Relaxed structures from a DFT study of SiH3SiH2 adsorbed on Si-terminated C54-TiSi2(111) precovered with 10.3 Cl per nm²

They can include metastable forms and reference structures, such as a clean host or a free molecule. Learned potentials proposed many of the starting structures, and made any amorphous part.

A slab (Cl14H5Si50Ti24), relaxed in rev-vdW-DF2 with the first 30 atoms held:
93
Lattice="11.8869 0 0 -3.2621 11.4608 0 0 0 25" pbc="T T F"
Si 0.07 2.651 6
Si 6.014 2.651 6
Si 2.945 6.471 6
Si 8.889 6.471 6
Si -0.123 10.292 6
Si 5.82 10.292 6
Si 3.042 1.896 6.934
Si 8.986 1.896 6.934
Si -0.026 5.716 6.934
Si 5.917 5.716 6.934
Si 2.849 9.536 6.934
Si 8.792 9.536 6.934
Ti 5.072 0.384 7.256
Ti 11.016 0.384 7.256
Ti 2.004 4.204 7.256
Ti 7.947 4.204 7.256
Ti -1.065 8.024 7.256
Ti 4.879 8.024 7.256
Ti -0.968 3.448 8.19
Ti 4.975 3.448 8.19
Ti 1.907 7.269 8.19
Ti 7.85 7.269 8.19
Ti -1.162 11.089 8.19
Ti 4.782 11.089 8.19
Si 1.062 1.936 8.512
Si 7.005 1.936 8.512
Si 3.937 5.757 8.512
Si 9.88 5.757 8.512
Si 0.868 9.577 8.512
Si 6.812 9.577 8.512
Si 9.949 1.205 9.419
Si 0.945 5.021 9.397
Si 3.769 8.814 9.449
Si -2.127 8.851 9.425
Si 3.941 1.243 9.45
Si 6.886 5.003 9.456
Si 2.622 11.166 9.65
Si 2.927 3.497 9.689
Si 8.907 3.452 9.727
Si -0.176 7.268 9.657
Si 5.788 7.258 9.687
Si 8.641 11.106 9.687
Si -0.029 2.667 10.557
Si 8.837 6.5 10.649
Si -0.228 10.311 10.58
Si 6.04 2.765 10.73
Si 2.852 6.484 10.684
Si 5.851 10.36 10.696
Ti 7.716 8.727 10.943
Ti -1.044 4.968 10.978
Ti 4.853 5.026 11.113
Ti 2.004 1.162 11.199
Ti 8.062 1.222 11.158
Ti 1.793 8.807 11.206
Si 3.724 10.443 11.74
Ti 4.726 8.012 11.849
Ti 1.817 4.178 11.854
Si 0.753 6.493 11.941
Ti -1.232 7.985 11.908
Ti 4.868 0.336 12.048
Ti 10.936 0.394 11.95
Si 3.982 2.779 12.021
Ti 7.992 4.195 11.96
Si 6.827 6.378 11.972
Si -2.309 10.215 12.063
Si 10.072 2.772 12.243
Si 0.432 2.432 13.124
Si 6.779 1.767 13.189
Si 9.674 5.539 13.327
Cl 6.744 8.132 13.311
Si 0.3 9.549 13.261
Cl 3.008 8.178 13.45
Cl 2.856 0.34 13.489
Si 8.991 0.644 13.673
Si 4.25 5.033 13.737
Cl 8.501 10.731 14.03
Cl 1.979 5.316 14.073
Cl 9.639 7.603 14.113
Cl 7.055 3.616 14.245
Cl 5.729 0.484 14.578
Cl 5.143 10.309 14.631
Cl 4.028 3.234 14.914
Cl -1.289 4.86 15.085
Cl 0.784 2.22 15.189
Cl 4.96 6.236 15.33
Cl 9.361 1.715 15.429
Si 0.605 9.111 15.592
H 0.544 7.617 15.673
H 1.961 9.543 16.053
H -2.379 9.604 16.664
H 2.311 0.115 16.86
Si -1.008 10.091 16.99
H -0.676 9.706 18.394

A slab (Cl14H5Si50Ti24), relaxed in rev-vdW-DF2 with the first 30 atoms held:
93
Lattice="11.8869 0 0 -3.2621 11.4608 0 0 0 25" pbc="T T F"
Si 0.07 2.651 6
Si 6.014 2.651 6
Si 2.945 6.471 6
Si 8.889 6.471 6
Si -0.123 10.292 6
Si 5.82 10.292 6
Si 3.042 1.896 6.934
Si 8.986 1.896 6.934
Si -0.026 5.716 6.934
Si 5.917 5.716 6.934
Si 2.849 9.536 6.934
Si 8.792 9.536 6.934
Ti 5.072 0.384 7.256
Ti 11.016 0.384 7.256
Ti 2.004 4.204 7.256
Ti 7.947 4.204 7.256
Ti -1.065 8.024 7.256
Ti 4.879 8.024 7.256
Ti -0.968 3.448 8.19
Ti 4.975 3.448 8.19
Ti 1.907 7.269 8.19
Ti 7.85 7.269 8.19
Ti -1.162 11.089 8.19
Ti 4.782 11.089 8.19
Si 1.062 1.936 8.512
Si 7.005 1.936 8.512
Si 3.937 5.757 8.512
Si 9.88 5.757 8.512
Si 0.868 9.577 8.512
Si 6.812 9.577 8.512
Si 9.954 1.206 9.43
Si 0.934 5.037 9.398
Si 6.9 5.011 9.44
Si -2.144 8.83 9.412
Si 3.808 8.847 9.436
Si 3.954 1.218 9.456
Si 2.88 3.501 9.72
Si 8.912 3.455 9.723
Si 5.791 7.239 9.66
Si -0.162 7.271 9.671
Si 2.67 11.139 9.679
Si 8.628 11.094 9.679
Si 0.006 2.714 10.57
Si 8.823 6.487 10.636
Si -0.271 10.293 10.555
Si 6.056 2.77 10.698
Si 2.844 6.55 10.717
Si 5.781 10.324 10.679
Ti 7.704 8.72 10.93
Ti -1.043 4.998 11.001
Ti 4.845 5.039 11.031
Ti 1.749 8.838 11.043
Ti 8.027 1.175 11.13
Ti 1.985 1.119 11.174
Ti 4.8 8.085 11.798
Ti 10.913 0.385 11.94
Ti 7.938 4.175 11.938
Ti -1.24 7.946 11.887
Si 3.674 10.357 11.887
Ti 4.841 0.255 12.038
Si 4.032 2.717 12.049
Si 6.834 6.363 11.995
Si -2.321 10.202 12.03
Ti 1.987 4.19 12.094
Si 0.802 6.51 12.092
Si 10.033 2.774 12.218
Si 0.378 2.399 13.11
Si 6.761 1.686 13.157
Si 0.376 9.415 13.214
Si 9.589 5.523 13.329
Cl 6.818 8.165 13.285
Cl 2.817 0.262 13.429
Si 4.438 5.813 13.359
Si 8.972 0.628 13.652
Cl 3.433 7.733 13.811
Cl 8.484 10.723 14.008
Cl 1.305 5.553 14.059
Cl 9.667 7.59 14.122
Cl 3.477 3.192 14.17
Cl 6.913 3.52 14.185
Cl 5.633 0.555 14.599
Cl 5.033 10.279 14.56
Cl 0.611 2.24 15.204
Cl 10.198 4.773 15.188
Cl 5.261 5.827 15.299
Cl 9.254 1.633 15.456
Si 0.712 9.147 15.565
H 0.418 7.706 15.838
H 2.143 9.398 15.92
H -2.092 10.255 16.644
H 2.931 0.485 16.681
Si -0.648 10.508 16.917
H -0.348 10.163 18.34

A slab (Cl14H5Si50Ti24), relaxed in rev-vdW-DF2 with the first 30 atoms held:
93
Lattice="11.8869 0 0 -3.2621 11.4608 0 0 0 25" pbc="T T F"
Si 0.07 2.651 6
Si 6.014 2.651 6
Si 2.945 6.471 6
Si 8.889 6.471 6
Si -0.123 10.292 6
Si 5.82 10.292 6
Si 3.042 1.896 6.934
Si 8.986 1.896 6.934
Si -0.026 5.716 6.934
Si 5.917 5.716 6.934
Si 2.849 9.536 6.934
Si 8.792 9.536 6.934
Ti 5.072 0.384 7.256
Ti 11.016 0.384 7.256
Ti 2.004 4.204 7.256
Ti 7.947 4.204 7.256
Ti -1.065 8.024 7.256
Ti 4.879 8.024 7.256
Ti -0.968 3.448 8.19
Ti 4.975 3.448 8.19
Ti 1.907 7.269 8.19
Ti 7.85 7.269 8.19
Ti -1.162 11.089 8.19
Ti 4.782 11.089 8.19
Si 1.062 1.936 8.512
Si 7.005 1.936 8.512
Si 3.937 5.757 8.512
Si 9.88 5.757 8.512
Si 0.868 9.577 8.512
Si 6.812 9.577 8.512
Si 3.961 1.249 9.428
Si 9.959 1.197 9.424
Si 0.941 5.002 9.402
Si -2.141 8.863 9.405
Si 6.882 5.011 9.473
Si 3.761 8.796 9.457
Si -0.193 7.269 9.622
Si 2.63 11.17 9.615
Si 8.881 3.439 9.742
Si 2.935 3.487 9.698
Si 5.804 7.281 9.714
Si 8.665 11.093 9.705
Si -0.037 2.65 10.559
Si -0.216 10.327 10.562
Si 2.847 6.48 10.676
Si 8.86 6.487 10.717
Si 5.878 10.345 10.706
Si 6.029 2.757 10.805
Ti -1.059 4.919 10.938
Ti 7.774 8.75 10.991
Ti 1.998 1.16 11.11
Ti 8.066 1.202 11.118
Ti 4.834 5.01 11.134
Ti 1.76 8.788 11.195
Si 3.717 10.42 11.68
Ti -1.207 8.046 11.838
Ti 4.876 0.347 11.945
Ti 1.806 4.17 11.865
Si 0.717 6.486 11.875
Ti 4.706 7.994 11.889
Ti 10.948 0.378 11.961
Ti 8.044 4.226 12.027
Si 6.806 6.378 11.986
Si 3.907 2.704 12.054
Si -2.168 10.328 12.222
Si 10.114 2.78 12.294
Si 0.515 2.326 13.1
Si 0.113 9.989 13.118
Si 6.805 1.677 13.16
Cl 6.766 8.124 13.348
Cl 2.894 8.23 13.41
Si 8.984 0.614 13.675
Si 4.177 5.062 13.757
Cl 1.914 5.32 14.044
Cl -2.026 7.569 14.046
Cl 8.425 10.699 14.081
Cl 6.936 3.49 14.229
Si 9.164 5.459 14.183
Cl 5.516 0.488 14.408
Cl 5.042 10.322 14.651
Cl 4.003 3.306 14.981
Cl 0.993 2.021 15.117
Cl -0.999 4.752 15.145
Cl 4.75 6.366 15.306
Cl 9.414 1.716 15.403
H 0.555 7.856 15.422
Si 0.343 9.337 15.454
Cl 8.008 5.85 15.907
H 1.599 9.921 16.021
H 9.217 9.23 16.631
Si -1.369 9.868 16.979
H -1.531 11.347 17.073
H -0.904 9.343 18.299

A slab (Cl14Si48Ti24), relaxed in rev-vdW-DF2 with the first 30 atoms held:
86
Lattice="11.8869 0 0 -3.2621 11.4608 0 0 0 25" pbc="T T F"
Si 0.07 2.651 6
Si 6.014 2.651 6
Si 2.945 6.471 6
Si 8.889 6.471 6
Si -0.123 10.292 6
Si 5.82 10.292 6
Si 3.042 1.896 6.934
Si 8.986 1.896 6.934
Si -0.026 5.716 6.934
Si 5.917 5.716 6.934
Si 2.849 9.536 6.934
Si 8.792 9.536 6.934
Ti 5.072 0.384 7.256
Ti 11.016 0.384 7.256
Ti 2.004 4.204 7.256
Ti 7.947 4.204 7.256
Ti -1.065 8.024 7.256
Ti 4.879 8.024 7.256
Ti -0.968 3.448 8.19
Ti 4.975 3.448 8.19
Ti 1.907 7.269 8.19
Ti 7.85 7.269 8.19
Ti -1.162 11.089 8.19
Ti 4.782 11.089 8.19
Si 1.062 1.936 8.512
Si 7.005 1.936 8.512
Si 3.937 5.757 8.512
Si 9.88 5.757 8.512
Si 0.868 9.577 8.512
Si 6.812 9.577 8.512
Si 9.942 1.208 9.416
Si 0.942 5.019 9.397
Si 3.774 8.804 9.434
Si -2.124 8.853 9.435
Si 3.945 1.258 9.452
Si 6.882 4.999 9.452
Si -0.19 7.268 9.647
Si 2.607 11.162 9.629
Si 2.93 3.502 9.69
Si 8.908 3.454 9.73
Si 5.791 7.259 9.693
Si 8.63 11.106 9.681
Si -0.031 2.663 10.562
Si 8.83 6.489 10.649
Si -0.213 10.322 10.564
Si 6.036 2.752 10.729
Si 2.87 6.477 10.684
Si 5.864 10.368 10.703
Ti 7.718 8.726 10.944
Ti -1.042 4.967 10.984
Ti 4.861 5.03 11.111
Ti 1.813 8.794 11.123
Ti 2.005 1.179 11.214
Ti 8.065 1.222 11.17
Si 3.719 10.437 11.699
Ti 1.815 4.175 11.851
Si 0.77 6.5 11.911
Ti -1.254 7.945 11.948
Ti 4.719 8.009 11.861
Ti 4.881 0.38 12.02
Ti 10.939 0.399 11.957
Si 3.991 2.797 12.032
Ti 7.986 4.189 11.962
Si 6.826 6.374 11.984
Si -2.354 10.205 12.075
Si 10.064 2.773 12.25
Si 0.197 9.684 12.942
Si 0.422 2.448 13.138
Si 6.765 1.735 13.221
Si 9.678 5.507 13.348
Cl 6.749 8.131 13.31
Cl 2.861 0.437 13.527
Cl 2.987 8.238 13.456
Si 8.995 0.638 13.693
Si 4.25 5.046 13.739
Cl 8.536 10.722 14.044
Cl 1.984 5.339 14.063
Cl 7.047 3.596 14.248
Cl 9.63 7.573 14.152
Cl 5.734 0.395 14.586
Cl 5.199 10.303 14.669
Cl 4.027 3.243 14.91
Cl -1.289 4.834 15.105
Cl 0.777 2.23 15.201
Cl 4.966 6.246 15.326
Cl 9.365 1.728 15.436
